Relaxed structures: amorphous B53Si31Na16 oxide

A learned potential made each cell by melting and quenching, and DFT then relaxed it at 0 K.

A cell of the glass, with its volume free (B21Na7O59Si12), relaxed in r2SCAN+rVV10:
99
Lattice="10.9341 0 0 0 10.9341 0 0 0 10.9341" pbc="T T T"
O 7.441 3.217 -0.001
O 1.915 1.599 0.241
B 2.192 5.318 0.159
Si 1.964 10.931 0.171
O 6.657 0.674 0.339
O 3.095 4.324 0.31
B 0.833 6.684 0.305
O 8.028 6.833 0.396
O 5.301 8.25 0.357
B 0.873 2.474 0.497
Na 3.047 8.306 0.651
O 2.137 6.4 1.017
O 5.446 3.754 1.066
B 6.79 3.765 1.072
O 10.655 6.415 1.168
O 2.478 10.285 1.584
Si 4.009 4.08 1.673
B 7.992 7.059 1.748
O 0.822 3.056 1.761
Si 6.698 0.319 1.928
Si 5.723 8.252 1.946
O 7.598 4.303 2.038
O 6.345 9.705 2.194
B 10.36 7.248 2.262
O 8.214 0.578 2.45
O 3.353 2.795 2.424
O 6.747 7.091 2.351
O 9.029 7.333 2.581
O 5.669 1.254 2.72
O 3.958 5.332 2.669
O 4.366 7.95 2.749
Si 1.839 2.517 2.938
Na 1.139 5.456 2.886
O 0.394 7.81 2.983
Si 2.468 10.565 3.223
O 1.566 0.995 3.33
B 7.313 4.23 3.403
Si 3.895 6.643 3.653
O 3.924 0.07 3.771
B 8.557 0.337 3.752
B 4.802 1.14 3.79
O 6.173 3.694 3.806
O 2.372 6.935 3.992
O 1.879 9.349 4.034
O 9.834 0.034 4.057
B 1.347 7.989 4.111
O 1.594 3.476 4.21
O 8.287 4.73 4.229
B 9.507 4.373 4.623
O 7.574 0.386 4.73
O 10.614 5.225 4.666
O 4.813 2 4.845
O 4.841 6.432 4.922
O 9.946 3.138 5.122
B 5.72 3.174 5.087
B 10.224 10.438 5.259
Si 0.503 3.909 5.363
O 0.754 7.728 5.411
O 9.817 9.185 5.601
O 4.973 4.184 5.803
O 6.898 2.704 5.911
B 5.373 5.548 5.901
B 10.555 8.086 5.983
Si 7.42 1.199 6.13
O 10.899 0.288 6.169
Na 3.174 2.958 6.369
O 1.197 3.984 6.743
O 6.172 5.995 6.845
O 6.277 0.388 7.02
O 8.802 1.135 6.959
O 10.022 7.315 7.037
B 10.176 1.001 7.08
Na 6.642 8.056 7.368
Na 7.505 4.326 7.512
B 5.723 0.899 8.151
O 10.804 1.56 8.15
Na 0.131 5.265 8.173
B 9.809 7.849 8.279
O 4.44 0.554 8.553
O 10.453 9.019 8.635
O 9.345 3.804 8.727
O 6.391 1.82 8.924
Si 9.935 2.429 9.233
O 9.054 7.142 9.179
O 5.074 9.331 9.199
B 4.167 10.372 9.283
O 7.154 8.445 9.722
O 8.83 1.356 9.837
B 5.893 8.667 10.115
O 3.048 10.291 10.064
Si 7.332 1.741 10.246
O 1.09 5.494 10.28
B 8.382 7.827 10.329
Si 10.681 9.103 10.264
O 10.865 2.793 10.544
O 0.857 7.966 10.636
O 0.467 10.482 10.703
Na 9.324 4.936 10.793
O 9.233 8.863 10.919

A cell of the glass, with its volume free (B21Na7O59Si12), relaxed in r2SCAN+rVV10:
99
Lattice="10.72 0 0 0 10.72 0 0 0 10.72" pbc="T T T"
O 7.399 8.673 0.062
Na 3.241 9.18 0.114
B 3.086 1.827 0.331
B 9.407 1.201 0.363
Si 4.677 6.4 0.369
O 4.38 2.22 0.522
Na 10.232 8.836 0.556
O 10.629 0.659 0.802
Na 10.034 5.19 0.881
O 5.398 9.765 0.965
O 1.435 5.623 1.107
B 7.383 7.833 1.133
O 8.725 1.97 1.181
O 2.108 2.072 1.242
O 5.744 5.471 1.171
O 8.124 6.659 1.197
O 6.455 2.461 1.438
O 3.501 6.841 1.391
O 8.082 4.181 1.517
B 5.149 2.571 1.631
B 7.783 2.811 1.89
Si 7.208 5.466 1.888
B 2.313 6.195 1.865
Si 0.852 1.345 1.957
O 6.499 8.007 2.164
B 5.999 9.402 2.236
O 7.121 10.269 2.583
O 4.517 2.916 2.822
O 1.471 0.164 2.912
O 0.07 2.436 2.884
O 9.173 8.6 3.088
O 2.275 6.366 3.272
O 4.994 9.311 3.337
O 8.025 2.641 3.352
O 10.396 6.608 3.35
O 9.427 0.395 3.51
O 7.07 5.604 3.484
Na 4.457 7.134 3.51
Si 8.333 9.932 3.565
B 4.119 1.951 3.688
Si 9.449 1.999 3.739
O 4.974 0.885 3.943
B 9.42 7.461 3.853
B 4.45 10.309 4.022
O 2.857 1.934 4.22
Si 0.989 6.271 4.249
Si 2.098 0.482 4.396
O 5.098 5.253 4.723
B 6.478 5.541 4.714
O 3.248 10.099 4.692
O 0.841 4.827 4.975
O 8.83 7.259 5.012
O 7.839 9.878 5.1
O 9.694 2.274 5.333
O 1.118 7.449 5.37
O 0.997 0.599 5.547
B 4.42 4.382 5.545
Na 6.785 1.574 5.557
O 3.068 4.491 5.615
B 1.767 4.091 5.67
O 7.073 5.864 5.858
O 5.125 3.373 6.158
B 8.162 6.758 6.171
Si 0.233 1.848 6.277
O 1.313 3.047 6.442
Si 7.515 9.414 6.617
B 1.401 7.615 6.692
O 5.943 9.865 6.716
O 9.153 5.952 7.008
O 7.707 7.876 6.978
O 2.352 6.771 7.268
O 0.743 8.542 7.416
O 4.547 6.075 7.648
B 3.653 7.109 7.55
O 8.417 10.364 7.566
O 10.441 1.346 7.716
Si 5.322 2.91 7.745
O 4.023 8.392 7.673
O 6.389 1.783 7.859
O 3.765 0.155 7.953
Si 4.908 9.722 7.95
B 9.582 5.845 8.194
O 3.814 2.501 8.321
Si 9.577 0.212 8.503
O 5.647 4.252 8.628
B 3.479 1.249 8.713
B 4.769 5.272 8.721
B 0.76 8.83 8.796
O 10.504 9.777 9.132
O 10.122 5.697 9.307
O 5.72 9.783 9.339
Na 1.666 6.016 9.641
O 8.922 0.911 9.827
O 1.475 8.284 9.759
O 2.821 1.065 9.928
O 4.038 5.499 9.883
Na 6.584 1.163 10.114
O 5.222 7.716 10.372
B 5.946 9.013 10.551

A cell of the glass, with its volume free (B21Na7O59Si12), relaxed in r2SCAN+rVV10:
99
Lattice="10.8807 0 0 0 10.8807 0 0 0 10.8807" pbc="T T T"
Si 2.234 5.343 0.132
O 2.821 6.855 0.057
O 9.255 4.465 0.224
O 2.328 10.55 0.189
B 1.401 0.659 0.434
B 3.938 7.537 0.467
O 5.128 6.86 0.664
O 6.104 3.701 0.846
O 3.9 8.852 0.758
B 9.333 3.417 1.139
B 2.823 9.692 1.165
O 10.566 3.005 1.455
O 7.294 6.517 1.528
O 1.472 1.436 1.556
O 8.201 2.926 1.736
O 2.002 4.973 1.7
B 5.94 6.612 1.709
B 6.954 3.494 1.869
O 9.854 6.969 1.972
O 10.202 0.676 2.12
B 0.214 1.84 2.173
O 2.391 9.62 2.415
Na 0.308 8.75 2.581
Si 8.498 6.595 2.685
B 2.729 5.293 2.827
O 5.305 1.059 3.022
O 3.929 4.677 3.044
Na 0.069 5.101 3.022
O 5.446 6.495 3.002
O 6.62 3.925 3.143
O 8.775 9.994 3.12
B 9.419 0.33 3.152
Na 2.747 0.91 3.346
O 8.651 5.128 3.431
Na 3.964 8.375 3.463
B 5.589 10.829 3.481
O 0.439 2.27 3.591
B 4.911 5.415 3.672
O 2.174 6.209 3.66
O 7.973 7.605 3.827
B 7.761 4.206 3.943
O 5.788 9.657 3.985
O 9.333 1.108 4.29
Si 8.603 8.979 4.393
B 10.278 2.095 4.49
O 10.152 8.697 4.847
Na 5.626 2.399 5.03
O 5.158 5.297 5.011
O 7.903 3.528 5.074
B 2.194 6.559 5.133
O 3.292 1.924 5.307
O 2.848 7.857 5.286
O 0.806 6.607 5.535
B 6.235 9.614 5.489
O 10.219 2.916 5.567
O 7.668 9.529 5.552
O 2.88 10.462 5.622
Na 1.616 3.447 5.757
O 2.919 5.505 5.9
O 5.814 0.04 6.024
B 3.202 0.872 6.096
B 9.026 3.645 6.064
B 4.268 5.376 6.066
Si 10.859 7.887 6.085
O 5.571 8.516 6.138
O 9.458 5.018 6.207
Si 2.567 9.044 6.371
O 1.005 8.92 6.802
O 9.686 7.446 7.102
O 8.513 3.201 7.329
O 4.827 5.251 7.314
B 6.14 0.168 7.359
Si 9.004 5.996 7.372
O 7.4 6.161 7.427
O 3.385 1.016 7.498
O 6.791 1.284 7.725
Si 5.101 8.71 7.684
O 3.484 8.86 7.697
O 1.065 1.261 7.935
Si 5.997 5.961 8.19
B 2.391 1.484 8.272
Si 8.064 2.046 8.313
O 5.85 10.047 8.253
O 9.319 1.055 8.643
O 5.489 7.441 8.619
O 9.526 5.6 8.88
Si 10.8 1.553 9.074
O 10.694 3.171 9.23
O 2.587 2.308 9.361
O 6.269 5.063 9.502
O 4.899 2.783 9.591
O 7.534 2.729 9.7
B 3.598 3.13 9.767
Si 10.322 4.584 9.861
Si 6.222 3.567 10.111
O 0.795 5.351 10.297
O 0.368 0.81 10.416
O 3.289 4.326 10.351
Na 8.805 6.954 10.72
